Relaxed structures: P63/mmc CaIn2P2(0001) on Pnma La2TiO5(001)

6 cells of CaIn2P2(0001) on 2 of La2TiO5(001), with [11-20] along [010]; the film is strained by +4.9% and −2.9% in the plane and −0.5% along its normal. The learned potential PET-MAD placed the film on the substrate, for up to three pairs of terminations. DFT then relaxed up to 6 Å on each side of the interface, with the rest of the substrate held and the rest of the film rigid, and the same atoms of each slab alone.

The interface (18 Ca, 36 In, 32 La, 80 O, 36 P and 16 Ti atoms), relaxed in r2SCAN+rVV10:
218
Lattice="3.9194 0 0 0 21.9918 0 0 0 60.48" pbc="T T F"
O 2.942 2.511 6.707
O 2.942 13.507 6.707
La 0.976 3.834 6.932
La 0.976 14.83 6.932
O 2.947 8.784 7.275
O 2.947 19.78 7.275
O 2.945 5.235 7.571
O 2.945 16.231 7.571
Ti 0.974 8.959 7.702
Ti 0.974 19.955 7.702
O 0.979 10.551 8.41
O 0.979 21.547 8.41
La 2.939 1.129 8.612
La 2.939 12.125 8.612
O 0.978 2.503 8.838
O 0.978 13.499 8.838
O 0.983 7.912 9.137
O 0.983 18.908 9.137
La 2.944 6.413 9.439
La 2.944 17.408 9.439
O 0.984 5.174 10.225
O 0.984 16.17 10.225
O 2.937 2.94 10.525
Ti 0.994 3.421 10.509
O 2.937 13.936 10.525
Ti 0.994 14.417 10.509
O 2.939 10.926 10.776
O 2.939 21.922 10.776
La 0.98 9.537 11.199
La 0.98 20.533 11.199
O 2.94 8.006 11.514
O 2.94 19.002 11.514
O 0.98 3.003 12.297
O 0.98 13.999 12.297
La 2.939 1.494 12.603
La 2.939 12.49 12.603
O 0.98 0.092 13.07
O 0.98 11.088 13.07
O 0.98 8.112 13.323
O 0.98 19.108 13.323
Ti 2.939 7.625 13.362
Ti 2.939 18.621 13.362
O 2.939 5.906 13.841
O 2.939 16.902 13.841
La 0.98 4.445 14.348
La 0.98 15.441 14.348
O 2.939 3.089 14.511
O 2.939 14.085 14.511
O 2.939 8.587 14.992
O 2.939 19.583 14.992
La 0.98 9.943 15.154
La 0.98 20.939 15.154
O 2.939 0.408 15.662
O 2.939 11.404 15.662
Ti 2.939 2.127 16.141
Ti 2.939 13.123 16.141
O 0.98 2.614 16.179
O 0.98 13.61 16.179
O 0.98 5.59 16.432
O 0.98 16.586 16.432
La 2.939 6.992 16.9
La 2.939 17.988 16.9
O 0.98 8.501 17.205
O 0.98 19.497 17.205
O 2.939 2.495 17.986
O 2.939 13.491 17.986
La 0.98 4.004 18.292
La 0.98 15 18.292
O 2.939 5.406 18.759
O 2.939 16.402 18.759
O 2.939 8.382 19.012
O 2.939 19.378 19.012
Ti 0.98 8.868 19.051
Ti 0.98 19.864 19.051
O 0.98 10.588 19.53
O 0.98 21.583 19.53
La 2.939 1.053 20.037
La 2.939 12.048 20.037
O 0.98 2.409 20.2
O 0.98 13.404 20.2
O 0.98 7.906 20.681
O 0.98 18.902 20.681
La 2.939 6.551 20.843
La 2.939 17.546 20.843
O 0.98 5.09 21.351
O 0.98 16.085 21.351
Ti 0.98 3.371 21.83
Ti 0.98 14.366 21.83
O 2.939 2.884 21.868
O 2.939 13.88 21.868
O 2.939 10.904 22.121
O 2.939 21.9 22.121
La 0.98 9.502 22.589
La 0.98 20.498 22.589
O 2.939 7.993 22.894
O 2.939 18.989 22.894
O 0.992 3.013 23.688
O 0.967 14.009 23.688
La 2.957 1.478 24.01
La 2.921 12.474 24.01
O 0.999 0.077 24.416
O 0.96 11.073 24.416
Ti 2.975 7.634 24.718
O 0.949 8.116 24.702
Ti 2.903 18.63 24.718
O 1.01 19.112 24.702
O 2.947 5.926 25.216
O 2.932 16.923 25.219
La 1.018 4.464 25.764
La 0.941 15.459 25.764
O 3.016 3.142 25.968
O 2.862 14.138 25.968
O 2.881 8.598 26.357
O 2.998 19.595 26.356
La 0.926 9.97 26.537
La 1.033 20.967 26.537
O 2.967 0.487 26.68
O 2.911 11.483 26.68
Ti 2.911 2.063 27.477
Ti 2.967 13.059 27.476
O 1.116 2.41 27.681
O 0.833 5.769 27.68
O 0.843 13.406 27.681
O 1.124 16.763 27.682
La 2.785 6.986 28.104
La 3.092 17.982 28.103
O 0.743 8.574 28.603
O 1.215 19.569 28.603
In 3.7 1.137 30.224
In 2.177 12.133 30.223
In 1.996 4.511 30.336
In 3.881 15.507 30.336
In 0.4 8.666 30.65
In 1.558 19.662 30.649
P 2.302 7.165 31.416
P 3.574 18.161 31.415
P 0.051 3.538 31.676
P 0.232 10.955 31.67
P 1.906 14.534 31.675
P 1.726 21.951 31.67
Ca 1.967 2.279 33.398
Ca 0.122 5.973 33.35
Ca 2.115 9.701 33.389
Ca 3.909 13.275 33.398
Ca 1.834 16.968 33.35
Ca 3.762 20.697 33.389
P 3.918 1.07 35.178
P 1.958 4.735 35.178
P 3.918 8.4 35.178
P 1.958 12.066 35.178
P 3.918 15.731 35.178
P 1.958 19.396 35.178
In 3.917 3.471 36.34
In 1.957 7.137 36.34
In 3.917 10.802 36.34
In 1.957 14.467 36.34
In 3.917 18.133 36.34
In 1.957 21.798 36.34
In 3.917 3.479 39.12
In 1.957 7.145 39.12
In 3.917 10.81 39.12
In 1.957 14.475 39.12
In 3.917 18.14 39.12
In 1.957 21.806 39.12
P 3.917 1.078 40.28
P 1.957 4.743 40.28
P 3.917 8.408 40.28
P 1.957 12.074 40.28
P 3.917 15.739 40.28
P 1.957 19.404 40.28
Ca 1.958 2.299 42.062
Ca 3.917 5.965 42.062
Ca 1.958 9.63 42.062
Ca 3.917 13.295 42.062
Ca 1.958 16.96 42.062
Ca 3.917 20.626 42.062
P 3.917 3.526 43.843
P 1.958 7.192 43.843
P 3.917 10.857 43.843
P 1.958 14.522 43.843
P 3.917 18.188 43.843
P 1.958 21.853 43.843
In 3.918 1.124 45.008
In 1.959 4.789 45.008
In 3.918 8.454 45.008
In 1.959 12.12 45.008
In 3.918 15.785 45.008
In 1.959 19.45 45.008
In 3.918 1.117 47.79
In 1.958 4.782 47.79
In 3.918 8.448 47.79
In 1.958 12.113 47.79
In 3.918 15.778 47.79
In 1.958 19.444 47.79
P 3.918 3.519 48.954
P 1.958 7.184 48.954
P 3.918 10.849 48.954
P 1.958 14.514 48.954
P 3.918 18.18 48.954
P 1.958 21.845 48.954
Ca 1.959 2.272 50.758
Ca 3.918 5.937 50.758
Ca 1.959 9.602 50.758
Ca 3.918 13.268 50.758
Ca 1.959 16.933 50.758
Ca 3.918 20.598 50.758
P 3.918 1.03 52.481
P 1.959 4.695 52.481
P 3.918 8.361 52.481
P 1.959 12.026 52.481
P 3.918 15.691 52.481
P 1.959 19.357 52.481
In 3.915 3.41 53.717
In 1.956 7.075 53.717
In 3.915 10.741 53.717
In 1.956 14.406 53.717
In 3.915 18.071 53.717
In 1.956 21.737 53.717

The strained slab of P63/mmc CaIn2P2(0001) alone (18 Ca, 36 In and 36 P atoms), relaxed in r2SCAN+rVV10:
90
Lattice="3.9194 0 0 0 21.9918 0 0 0 38.4" pbc="T T F"
In 1.954 4.629 7.259
In 1.954 11.96 7.26
In 1.954 19.29 7.26
In 3.912 1.234 8.411
In 3.912 8.565 8.411
In 3.912 15.896 8.411
P 1.953 7.107 8.847
P 1.953 14.438 8.848
P 1.952 21.768 8.848
P 3.914 3.6 9.042
P 3.914 10.931 9.042
P 3.914 18.262 9.042
Ca 3.912 5.938 10.744
Ca 3.912 13.269 10.745
Ca 3.912 20.599 10.745
Ca 1.953 2.456 10.867
Ca 1.953 9.787 10.866
Ca 1.953 17.117 10.866
P 3.913 1.125 12.589
P 1.953 4.79 12.589
P 3.913 8.455 12.589
P 1.953 12.121 12.589
P 3.913 15.786 12.589
P 1.953 19.451 12.589
In 3.912 3.527 13.751
In 1.952 7.192 13.751
In 3.912 10.857 13.751
In 1.952 14.522 13.751
In 3.912 18.188 13.751
In 1.952 21.853 13.751
In 3.912 3.534 16.531
In 1.952 7.2 16.531
In 3.912 10.865 16.531
In 1.952 14.53 16.531
In 3.912 18.196 16.531
In 1.952 21.861 16.531
P 3.912 1.133 17.691
P 1.952 4.798 17.691
P 3.912 8.463 17.691
P 1.952 12.129 17.691
P 3.912 15.794 17.691
P 1.952 19.459 17.691
Ca 1.953 2.354 19.473
Ca 3.912 6.02 19.473
Ca 1.953 9.685 19.473
Ca 3.912 13.35 19.473
Ca 1.953 17.015 19.473
Ca 3.912 20.681 19.473
P 3.912 3.581 21.255
P 1.953 7.247 21.255
P 3.912 10.912 21.255
P 1.953 14.577 21.255
P 3.912 18.243 21.255
P 1.953 21.908 21.255
In 3.913 1.179 22.419
In 1.954 4.844 22.419
In 3.913 8.51 22.419
In 1.954 12.175 22.419
In 3.913 15.84 22.419
In 1.954 19.505 22.419
In 3.913 1.172 25.201
In 1.953 4.837 25.201
In 3.913 8.503 25.201
In 1.953 12.168 25.201
In 3.913 15.833 25.201
In 1.953 19.499 25.201
P 3.913 3.574 26.365
P 1.953 7.239 26.365
P 3.913 10.904 26.365
P 1.953 14.57 26.365
P 3.913 18.235 26.365
P 1.953 21.9 26.365
Ca 1.954 2.327 28.169
Ca 3.913 5.992 28.169
Ca 1.954 9.657 28.169
Ca 3.913 13.323 28.169
Ca 1.954 16.988 28.169
Ca 3.913 20.653 28.169
P 3.913 1.085 29.892
P 1.954 4.75 29.892
P 3.913 8.416 29.892
P 1.954 12.081 29.892
P 3.913 15.746 29.892
P 1.954 19.412 29.892
In 3.91 3.465 31.128
In 1.95 7.131 31.128
In 3.91 10.796 31.128
In 1.95 14.461 31.128
In 3.91 18.126 31.128
In 1.95 21.792 31.128

The interface (18 Ca, 36 In, 32 La, 80 O, 36 P and 16 Ti atoms), relaxed in r2SCAN+rVV10:
218
Lattice="3.9194 0 0 0 21.9918 0 0 0 64" pbc="T T F"
La 2.944 6.976 7.692
La 2.944 17.972 7.692
O 0.983 8.088 7.779
O 0.983 19.084 7.779
O 2.899 5.631 9.264
O 2.899 16.627 9.264
O 2.946 8.518 9.473
O 2.946 19.514 9.473
Ti 0.978 8.883 9.598
Ti 0.978 19.879 9.598
O 0.982 10.592 10.033
O 0.982 21.587 10.033
La 2.939 1.161 10.621
La 2.939 12.157 10.621
O 0.978 2.38 10.799
O 0.978 13.376 10.799
O 0.983 7.931 11.171
O 0.983 18.927 11.171
La 2.94 6.422 11.388
La 2.94 17.418 11.388
O 0.98 5.184 12.169
O 0.98 16.18 12.169
O 2.939 2.945 12.412
Ti 0.984 3.417 12.364
O 2.939 13.941 12.412
Ti 0.984 14.413 12.364
O 2.939 10.953 12.591
O 2.939 21.949 12.591
La 0.98 9.495 13.099
La 0.98 20.491 13.099
O 2.94 8.036 13.422
O 2.94 19.032 13.422
O 0.98 3.003 14.188
O 0.98 13.999 14.188
La 2.939 1.494 14.493
La 2.939 12.49 14.493
O 0.98 0.092 14.96
O 0.98 11.088 14.96
O 0.98 8.112 15.214
O 0.98 19.108 15.214
Ti 2.939 7.625 15.252
Ti 2.939 18.621 15.252
O 2.939 5.906 15.731
O 2.939 16.902 15.731
La 0.98 4.445 16.239
La 0.98 15.441 16.239
O 2.939 3.089 16.401
O 2.939 14.085 16.401
O 2.939 8.587 16.882
O 2.939 19.583 16.882
La 0.98 9.943 17.044
La 0.98 20.939 17.044
O 2.939 0.408 17.552
O 2.939 11.404 17.552
Ti 2.939 2.127 18.031
Ti 2.939 13.123 18.031
O 0.98 2.614 18.069
O 0.98 13.61 18.069
O 0.98 5.59 18.323
O 0.98 16.586 18.323
La 2.939 6.992 18.79
La 2.939 17.988 18.79
O 0.98 8.501 19.096
O 0.98 19.497 19.096
O 2.939 2.495 19.877
O 2.939 13.491 19.877
La 0.98 4.004 20.182
La 0.98 15 20.182
O 2.939 5.406 20.649
O 2.939 16.402 20.649
O 2.939 8.382 20.903
Ti 0.98 8.868 20.941
O 2.939 19.378 20.903
Ti 0.98 19.864 20.941
O 0.98 10.588 21.42
O 0.98 21.583 21.42
La 2.939 1.053 21.928
La 2.939 12.048 21.928
O 0.98 2.409 22.09
O 0.98 13.404 22.09
O 0.98 7.906 22.571
O 0.98 18.902 22.571
La 2.939 6.551 22.733
La 2.939 17.546 22.733
O 0.98 5.09 23.241
O 0.98 16.085 23.241
Ti 0.98 3.371 23.72
Ti 0.98 14.366 23.72
O 2.939 2.884 23.758
O 2.939 13.88 23.758
O 2.939 10.904 24.012
O 2.939 21.9 24.012
La 0.98 9.502 24.479
La 0.98 20.498 24.479
O 2.939 7.993 24.785
O 2.939 18.989 24.785
O 0.99 3.013 25.566
O 0.971 14.01 25.566
La 2.946 1.471 25.896
La 2.934 12.466 25.895
O 0.981 0.069 26.369
O 0.979 11.064 26.368
Ti 2.968 7.634 26.625
O 0.989 8.086 26.596
Ti 2.912 18.632 26.625
O 0.972 19.082 26.596
O 2.98 5.856 26.788
O 2.902 16.854 26.792
La 1.036 4.511 27.423
La 0.929 15.506 27.423
O 2.957 3.085 27.637
O 2.923 14.08 27.633
O 2.949 8.714 28.203
O 2.93 19.714 28.203
La 0.988 9.955 28.401
La 0.972 20.953 28.403
O 2.908 0.625 28.898
O 2.968 11.618 28.89
Ti 2.869 2.341 29.358
O 0.96 2.785 29.376
Ti 3.005 13.333 29.353
O 0.997 13.769 29.372
O 2.709 4.956 29.661
O 3.147 15.934 29.664
La 0.701 4.623 30.866
La 1.238 15.595 30.87
O 3.043 2.786 31.315
O 2.841 13.773 31.314
In 0.141 9.601 32.635
In 1.844 20.602 32.636
In 3.692 2.259 33.213
In 2.212 13.252 33.219
In 2.191 6.221 33.299
In 3.708 17.223 33.302
P 1.764 1.06 34.233
P 0.157 4.747 34.223
P 0.22 12.052 34.235
P 1.826 15.743 34.221
P 2.082 8.51 34.326
P 3.823 19.509 34.329
Ca 0.088 7.257 36.035
Ca 2.07 10.834 36.004
Ca 1.897 18.254 36.037
Ca 3.835 21.833 36.004
Ca 2.001 3.524 36.063
Ca 3.904 14.521 36.064
P 0.013 2.303 37.836
P 1.973 5.968 37.836
P 0.013 9.633 37.836
P 1.973 13.299 37.836
P 0.013 16.964 37.836
P 1.973 20.629 37.836
In 1.972 1.039 38.997
In 0.012 4.705 38.997
In 1.972 8.37 38.997
In 0.012 12.035 38.997
In 1.972 15.7 38.997
In 0.012 19.366 38.997
In 1.972 1.047 41.777
In 0.013 4.712 41.777
In 1.972 8.378 41.777
In 0.013 12.043 41.777
In 1.972 15.708 41.777
In 0.013 19.373 41.777
P 0.013 2.311 42.937
P 1.972 5.976 42.937
P 0.013 9.641 42.937
P 1.972 13.306 42.937
P 0.013 16.972 42.937
P 1.972 20.637 42.937
Ca 1.973 3.532 44.719
Ca 0.013 7.197 44.719
Ca 1.973 10.863 44.719
Ca 0.013 14.528 44.719
Ca 1.973 18.193 44.719
Ca 0.013 21.859 44.719
P 1.973 1.094 46.501
P 0.013 4.759 46.501
P 1.973 8.425 46.501
P 0.013 12.09 46.501
P 1.973 15.755 46.501
P 0.013 19.42 46.501
In 0.014 2.357 47.665
In 1.974 6.022 47.665
In 0.014 9.687 47.665
In 1.974 13.353 47.665
In 0.014 17.018 47.665
In 1.974 20.683 47.665
In 0.014 2.35 50.447
In 1.973 6.015 50.447
In 0.014 9.681 50.447
In 1.973 13.346 50.447
In 0.014 17.011 50.447
In 1.973 20.676 50.447
P 1.973 1.086 51.611
P 0.013 4.752 51.611
P 1.973 8.417 51.611
P 0.013 12.082 51.611
P 1.973 15.747 51.611
P 0.013 19.413 51.611
Ca 1.974 3.505 53.416
Ca 0.014 7.17 53.416
Ca 1.974 10.835 53.416
Ca 0.014 14.501 53.416
Ca 1.974 18.166 53.416
Ca 0.014 21.831 53.416
P 0.014 2.263 55.139
P 1.974 5.928 55.139
P 0.014 9.594 55.139
P 1.974 13.259 55.139
P 0.014 16.924 55.139
P 1.974 20.589 55.139
In 1.971 0.978 56.374
In 0.011 4.643 56.374
In 1.971 8.308 56.374
In 0.011 11.974 56.374
In 1.971 15.639 56.374
In 0.011 19.304 56.374

The interface (18 Ca, 36 In, 32 La, 80 O, 36 P and 16 Ti atoms), relaxed in r2SCAN+rVV10:
218
Lattice="3.9194 0 0 0 21.9918 0 0 0 64" pbc="T T F"
La 2.939 7.465 6.788
La 2.939 18.461 6.788
O 0.976 6.422 7.129
O 0.976 17.418 7.129
O 0.981 9.132 7.291
O 0.981 20.127 7.291
O 2.94 8.225 9.019
O 2.94 19.221 9.019
Ti 0.977 8.872 9.055
Ti 0.977 19.868 9.055
O 0.979 10.458 9.883
O 0.979 21.454 9.883
La 2.939 1.049 10.096
La 2.939 12.044 10.096
O 0.979 2.314 10.205
O 0.979 13.31 10.205
O 0.981 7.804 10.736
O 0.981 18.8 10.736
La 2.941 6.545 10.912
La 2.941 17.541 10.912
O 0.983 5.094 11.468
O 0.983 16.09 11.468
O 2.938 2.851 11.839
Ti 0.985 3.352 11.77
O 2.938 13.847 11.839
Ti 0.985 14.348 11.77
O 2.939 10.923 12.097
O 2.939 21.919 12.097
La 0.98 9.512 12.493
La 0.98 20.508 12.493
O 2.939 7.957 12.834
O 2.939 18.953 12.834
O 0.98 3.003 13.63
O 0.98 13.999 13.63
La 2.939 1.494 13.935
La 2.939 12.49 13.935
O 0.98 0.092 14.402
O 0.98 11.088 14.402
Ti 2.939 7.625 14.694
O 0.98 8.112 14.656
Ti 2.939 18.621 14.694
O 0.98 19.108 14.656
O 2.939 5.906 15.173
O 2.939 16.902 15.173
La 0.98 4.445 15.681
La 0.98 15.441 15.681
O 2.939 3.089 15.843
O 2.939 14.085 15.843
O 2.939 8.587 16.324
O 2.939 19.583 16.324
La 0.98 9.943 16.486
La 0.98 20.939 16.486
O 2.939 0.408 16.994
O 2.939 11.404 16.994
Ti 2.939 2.127 17.473
O 0.98 2.614 17.511
Ti 2.939 13.123 17.473
O 0.98 13.61 17.511
O 0.98 5.59 17.765
O 0.98 16.586 17.765
La 2.939 6.992 18.232
La 2.939 17.988 18.232
O 0.98 8.501 18.538
O 0.98 19.497 18.538
O 2.939 2.495 19.319
O 2.939 13.491 19.319
La 0.98 4.004 19.624
La 0.98 15 19.624
O 2.939 5.406 20.091
O 2.939 16.402 20.091
O 2.939 8.382 20.345
O 2.939 19.378 20.345
Ti 0.98 8.868 20.383
Ti 0.98 19.864 20.383
O 0.98 10.588 20.862
O 0.98 21.583 20.862
La 2.939 1.053 21.37
La 2.939 12.048 21.37
O 0.98 2.409 21.532
O 0.98 13.404 21.532
O 0.98 7.906 22.013
O 0.98 18.902 22.013
La 2.939 6.551 22.175
La 2.939 17.546 22.175
O 0.98 5.09 22.683
O 0.98 16.085 22.683
O 2.939 2.884 23.2
Ti 0.98 3.371 23.162
O 2.939 13.88 23.2
Ti 0.98 14.366 23.162
O 2.939 10.904 23.454
O 2.939 21.9 23.454
La 0.98 9.502 23.921
La 0.98 20.498 23.921
O 2.939 7.993 24.227
O 2.939 18.989 24.227
O 0.935 3.032 25.02
O 1.024 14.028 25.02
La 2.908 1.475 25.354
La 2.971 12.471 25.354
O 0.96 0.077 25.744
O 1 11.073 25.744
O 0.966 8.134 26.038
O 0.993 19.13 26.038
Ti 2.872 7.663 26.099
Ti 3.005 18.659 26.099
O 2.831 5.921 26.484
O 3.046 16.918 26.484
La 0.834 4.464 26.91
La 1.125 15.46 26.91
O 2.762 3.221 27.115
O 3.115 14.217 27.115
O 2.933 8.711 27.658
O 2.945 19.707 27.658
La 0.978 9.973 27.76
La 0.982 20.968 27.76
O 2.928 0.587 27.935
O 2.951 11.583 27.934
Ti 2.849 2.186 28.761
Ti 3.029 13.181 28.761
O 0.721 2.905 28.928
O 1.236 13.899 28.928
O 2.604 1.865 30.499
O 3.272 12.859 30.499
La 0.587 2.886 31.575
La 1.369 13.881 31.575
O 2.483 4.062 32.188
O 3.392 15.057 32.187
In 0.033 0.358 33.687
In 1.92 11.354 33.687
In 0.037 7.983 33.844
In 1.916 18.979 33.844
In 2.216 4.396 34.224
In 3.658 15.391 34.224
P 0.223 3.006 35.069
P 2.014 6.747 35.135
P 1.731 14.002 35.069
P 3.859 17.742 35.135
P 3.882 10.305 35.165
P 1.991 21.301 35.165
Ca 2.057 1.738 36.823
Ca 3.816 12.734 36.823
Ca 0.057 5.459 36.922
Ca 1.944 9.12 36.882
Ca 1.896 16.455 36.922
Ca 0.01 20.116 36.881
P 3.916 0.526 38.68
P 1.956 4.192 38.68
P 3.916 7.857 38.68
P 1.956 11.522 38.68
P 3.916 15.188 38.68
P 1.956 18.853 38.68
In 3.915 2.928 39.841
In 1.955 6.594 39.841
In 3.915 10.259 39.841
In 1.955 13.924 39.841
In 3.915 17.589 39.841
In 1.955 21.255 39.841
In 3.915 2.936 42.621
In 1.956 6.601 42.621
In 3.915 10.267 42.621
In 1.956 13.932 42.621
In 3.915 17.597 42.621
In 1.956 21.262 42.621
P 3.915 0.534 43.781
P 1.956 4.2 43.781
P 3.915 7.865 43.781
P 1.956 11.53 43.781
P 3.915 15.196 43.781
P 1.956 18.861 43.781
Ca 1.956 1.756 45.564
Ca 3.916 5.421 45.564
Ca 1.956 9.086 45.564
Ca 3.916 12.752 45.564
Ca 1.956 16.417 45.564
Ca 3.916 20.082 45.564
P 3.916 2.983 47.345
P 1.956 6.648 47.345
P 3.916 10.314 47.345
P 1.956 13.979 47.345
P 3.916 17.644 47.345
P 1.956 21.309 47.345
In 3.917 0.581 48.51
In 1.957 4.246 48.51
In 3.917 7.911 48.51
In 1.957 11.577 48.51
In 3.917 15.242 48.51
In 1.957 18.907 48.51
In 3.916 0.574 51.291
In 1.957 4.239 51.291
In 3.916 7.904 51.291
In 1.957 11.57 51.291
In 3.916 15.235 51.291
In 1.957 18.9 51.291
P 3.916 2.975 52.455
P 1.956 6.641 52.455
P 3.916 10.306 52.455
P 1.956 13.971 52.455
P 3.916 17.636 52.455
P 1.956 21.302 52.455
Ca 1.957 1.728 54.26
Ca 3.917 5.394 54.26
Ca 1.957 9.059 54.26
Ca 3.917 12.724 54.26
Ca 1.957 16.39 54.26
Ca 3.917 20.055 54.26
P 3.917 0.487 55.983
P 1.957 4.152 55.983
P 3.917 7.817 55.983
P 1.957 11.483 55.983
P 3.917 15.148 55.983
P 1.957 18.813 55.983
In 3.914 2.867 57.219
In 1.954 6.532 57.219
In 3.914 10.197 57.219
In 1.954 13.863 57.219
In 3.914 17.528 57.219
In 1.954 21.193 57.219
